Relaxed surfaces of Zn2SnGeAs4 (I-4)

Miller indices refer to the conventional cell with roughly a = 5.9 Å, c = 11.6 Å. A slab's termination, or an adsorbate's site, needn't be the most stable one. Unless it was free, the lattice is the bulk crystal's, which may come from another functional.

A (110) slab (12 As, 3 Ge, 3 Sn and 6 Zn atoms), relaxed in r2SCAN with the first 8 atoms held:
24
Lattice="7.0473 0 0 -2.3262 6.6523 0 0 0 24.5913" pbc="T T F"
As 1.133 4.181 11.219
Zn 3.524 0 11.32
Ge -1.163 3.326 11.32
As 5.835 0.877 11.421
As 4.82 4.206 13.346
Zn 0 0 13.359
As 2.342 0.715 13.373
Sn 2.361 3.326 13.359
As 5.91 0.749 7.036
As 1.312 4.15 6.97
Zn -0.782 3.133 7.706
Ge 1.493 6.367 7.712
Zn 2.292 3.43 9.154
As 2.464 0.951 9.266
As 4.682 4.04 9.316
Sn -2.298 6.65 9.264
As 5.811 0.931 15.315
Ge 3.538 0.005 15.406
Zn 5.815 3.43 15.507
As 1.138 4.204 15.502
Zn 2.76 3.178 16.97
Sn -2.067 6.347 17.022
As 2.578 0.783 17.504
As 4.877 3.955 17.773

A (100) slab (16 As, 4 Ge, 4 Sn and 8 Zn atoms), relaxed in r2SCAN:
32
Lattice="5.7681 0 0 0 11.4942 0 0 0 25.9783" pbc="T T F"
As 0.998 10.795 7.143
As 5.168 1.22 7.238
Sn 3.011 0.205 8.657
Ge 0.445 2.975 8.808
Zn 0.365 9.181 8.861
Zn 2.19 4.856 9.033
As 1.478 7.173 9.866
As 4.311 4.085 9.983
As 4.285 9.971 10.184
As 1.529 1.492 10.391
Sn 5.666 5.743 11.485
Ge 2.819 8.531 11.495
Zn 0.034 11.427 11.507
Zn 3.009 2.875 11.694
As 1.4 9.986 12.92
As 4.504 1.441 12.968
As 4.148 7.189 13.01
As 1.484 4.239 13.059
Zn 5.643 8.622 14.284
Ge 0.065 2.784 14.483
Zn 2.85 5.68 14.471
Sn 2.986 11.49 14.493
As 1.355 7.239 15.587
As 4.367 4.224 15.794
As 4.342 9.832 15.995
As 1.406 1.426 16.112
Zn 0.694 10.603 16.945
Zn 2.519 3.434 17.117
Ge 2.439 8.722 17.17
Sn 5.642 5.952 17.322
As 3.484 6.967 18.741
As 1.886 5.048 18.836

A (121) slab (20 As, 5 Ge, 5 Sn and 10 Zn atoms), relaxed in r2SCAN with the first 15 atoms held:
40
Lattice="7.0473 0 0 0.0344 10.7799 0 0 0 26.6528" pbc="T T F"
As 2.379 8.578 11.173
Ge 3.524 2.315 11.545
As 1.228 1.562 11.962
Sn 2.361 6.165 12.174
As 6.949 5.356 12.519
Zn 1.197 10.016 12.803
As 5.934 9.166 13.041
Zn 7.047 3.086 13.432
As 4.705 2.42 13.69
Ge 5.884 6.937 14.062
As 3.589 6.184 14.479
Sn 4.687 0.008 14.691
As 2.262 9.978 15.036
Zn 3.524 3.858 15.32
As 1.213 3.008 15.558
Sn 4.922 6.761 7.14
As 2.279 6.954 7.368
As 1.026 10.582 7.817
As 6.858 3.94 8.358
Zn 3.1 0.383 8.582
Zn 1.939 4.936 8.705
Ge 1.208 8.396 9.005
As 5.935 7.706 9.394
Sn 0.121 1.672 9.535
As 4.77 0.726 10.171
Zn 5.997 5.334 10.2
As 3.605 4.539 10.496
Zn 4.724 9.144 10.904
Zn 2.487 7.741 16.062
As 0.085 7.071 16.23
Ge 1.166 0.855 16.672
As 5.893 10.708 17.08
Sn 0.159 4.646 17.206
As 4.809 3.748 17.477
Zn 5.416 8.255 17.464
Zn 4.271 1.474 18.065
Ge 3.359 5.286 18.484
As 3.306 7.639 18.467
As 2.033 1.451 18.959
As 1.553 3.892 19.37

A (211) slab (20 As, 5 Ge, 5 Sn and 10 Zn atoms), relaxed in r2SCAN with the first 15 atoms held:
40
Lattice="7.0473 0 0 -0.0344 10.7799 0 0 0 26.5561" pbc="T T F"
As 2.308 10.124 10.953
Zn 0 0 11.236
As 1.098 6.1 11.635
Ge 5.85 6.929 11.865
As 0.099 2.26 12.174
Sn 4.687 3.079 12.494
As 5.8 9.235 12.698
Zn 3.489 10.008 13.124
As 4.668 5.501 13.47
Zn 2.326 6.158 13.753
As 3.459 1.477 14.152
Ge 1.163 2.307 14.382
As 2.425 8.417 14.691
Sn 7.013 9.237 15.011
As 1.114 4.613 15.215
As 2.192 0.063 7.216
As 1.421 8.463 7.468
Sn 0.177 1.579 7.977
As 0.245 4.089 8.121
Zn 6.288 8.477 8.522
Zn 5.14 4.409 9.083
As 5.618 10.723 9.127
Ge 3.381 0.751 9.34
As 4.836 6.829 9.609
Sn 2.321 7.764 9.884
As 3.407 3.097 10.127
Zn 1.05 3.866 10.526
Zn 5.857 5.302 15.618
As 6.983 0.887 15.978
Zn 4.556 1.466 16.399
As 5.63 7.61 16.538
Ge 3.379 8.595 16.98
As 4.784 3.824 17.204
Sn 2.287 4.544 17.602
Zn 1.575 1.041 17.833
Zn 0.348 7.489 18.051
As 3.645 10.707 18.11
As 2.522 6.998 18.689
Ge 5.69 2.873 19.263
As 1.078 2.959 19.305

A (102) slab (24 As, 6 Ge, 6 Sn and 12 Zn atoms), relaxed in r2SCAN with the first 16 atoms held:
48
Lattice="5.7681 0 0 0 16.285 0 0 0 24.6434" pbc="T T F"
As 1.38 6.092 11.211
As 1.523 2.092 11.309
Zn 0 4.041 11.311
Zn 0 8.113 11.311
Ge 0 12.184 11.311
As 1.504 14.12 11.326
Sn 0 16.255 11.311
As 1.361 10.146 11.397
As 4.264 12.192 13.247
Ge 2.884 1.998 13.346
Sn 2.884 6.07 13.346
As 4.407 8.191 13.345
Zn 2.884 10.141 13.346
Zn 2.884 14.212 13.346
As 4.388 3.935 13.361
As 4.245 16.246 13.432
As 1.563 10.186 6.909
As 1.548 1.852 7.039
As 1.592 14.286 7.021
As 1.719 6.139 7.118
Sn 0.343 4.033 7.723
Zn 0.413 8.195 7.655
Zn 0.461 12.205 7.653
Ge 0.397 16.139 7.741
Zn 2.849 1.992 9.21
Sn 2.805 10.174 9.168
Zn 2.827 14.18 9.216
As 4.233 16.248 9.181
Ge 2.891 6.136 9.271
As 4.374 8.059 9.286
As 4.395 12.279 9.266
As 4.18 4.038 9.404
As 1.363 2.058 15.286
As 1.43 14.304 15.336
Zn 5.756 0.021 15.406
As 1.507 9.992 15.387
Sn 5.762 12.098 15.406
Zn 5.654 4.077 15.499
As 1.356 6.06 15.496
Ge 5.718 8.086 15.461
Ge 3.224 14.201 16.879
Sn 3.317 2.067 16.999
Zn 3.325 6.12 16.982
Zn 3.291 10.043 17.005
As 4.598 8.102 17.579
As 4.322 12.215 17.622
As 4.487 16.092 17.608
As 4.545 4.123 17.743

A (132) slab (24 As, 6 Ge, 6 Sn and 12 Zn atoms), relaxed in r2SCAN with the first 16 atoms held:
48
Lattice="7.0473 0 0 2.395 15.6063 0 0 0 23.5061" pbc="T T F"
Zn 1.163 0.362 10.617
Zn 7.047 4.264 10.617
Ge 5.884 8.165 10.617
Sn 4.721 12.067 10.617
As 4.705 3.648 10.979
As 8.294 15.168 10.989
As 2.262 11.324 11.088
As 3.589 7.489 11.15
Sn 4.687 1.428 12.356
Zn 3.524 5.33 12.356
Zn 2.361 9.231 12.356
Ge 8.245 13.133 12.356
As 1.213 4.529 12.728
As 7.066 8.615 12.718
As 2.228 0.685 12.827
As 5.949 12.457 12.889
Sn 7.252 1.712 6.936
As 2.215 9.248 7.161
As 3.311 5.035 7.354
As 8.136 13.103 7.399
As 4.581 1.43 7.504
Ge 2.81 14.616 7.737
Zn 4.296 9.784 7.938
Zn 5.422 5.75 7.975
Sn 2.479 7.176 8.72
Zn 8.54 11.084 8.707
Zn 7.07 14.951 8.749
Ge 3.482 3.062 8.892
As 4.733 14.272 9.239
As 6.136 10.237 9.309
As 1.155 2.476 9.38
As 7.103 6.412 9.456
Sn 7.181 6.391 14.094
Ge 1.155 2.566 14.163
Zn 6.015 10.376 14.175
Zn 5.019 14.272 14.259
As 2.585 13.524 14.379
As 4.754 5.599 14.525
As 3.563 9.449 14.597
As 5.86 1.718 14.736
Zn 4.272 3.412 15.445
Zn 7.921 14.922 15.384
Ge 3.312 7.202 15.464
Sn 1.9 11.302 15.55
As 2.022 3.51 16.336
As 1.442 5.949 16.416
As 6.56 11.434 16.459
As 6.065 13.846 16.454

A (101) slab (24 As, 6 Ge, 6 Sn and 12 Zn atoms), relaxed in r2SCAN with the first 24 atoms held:
48
Lattice="7.0473 0 0 -2.3262 10.526 0 0 0 30.2915" pbc="T T F"
As 1.228 4.279 11.733
As 3.589 9.542 11.733
Zn 4.687 1.059 12.295
Zn 0 6.322 12.295
As 2.345 0.597 12.841
As 4.705 5.86 12.841
Zn 1.163 2.639 13.584
Zn 3.524 7.902 13.584
As 5.899 2.007 14.2
As 1.213 7.27 14.2
Sn 4.687 4.22 14.873
Sn 0 9.483 14.873
As 2.228 3.674 15.563
As 4.588 8.937 15.563
Ge 5.85 0.537 16.162
Ge 1.163 5.8 16.162
As 3.554 0.075 16.889
As -1.133 5.338 16.889
Zn 2.326 2.118 17.451
Zn 4.687 7.381 17.451
As -0.016 1.656 17.996
As 2.345 6.919 17.996
Zn 5.85 3.698 18.74
Zn 1.163 8.961 18.74
As 2.171 9.875 7.445
Zn 6.571 0.194 7.966
Zn 3.712 1.195 8.83
As 3.41 5.982 8.892
As 1.248 1.238 9.123
Zn -1.335 6.476 9.203
Sn -0.014 3.69 9.477
Sn 2.498 8.391 9.605
As 4.73 2.689 10.446
As 0.016 7.99 10.444
Ge 3.486 4.729 11.02
Ge -1.196 10.1 11.002
As -1.128 8.309 19.233
As 3.46 3.119 19.424
Sn -2.241 10.494 19.96
Sn 2.108 5.335 20.147
As 2.387 9.946 20.679
Ge 3.239 1.238 20.888
As -0.314 4.729 20.917
Ge -1.342 6.978 21.244
As 3.483 6.322 22.163
Zn 1.884 8.127 22.203
As 1.408 0.367 22.258
As -0.376 8.552 22.966
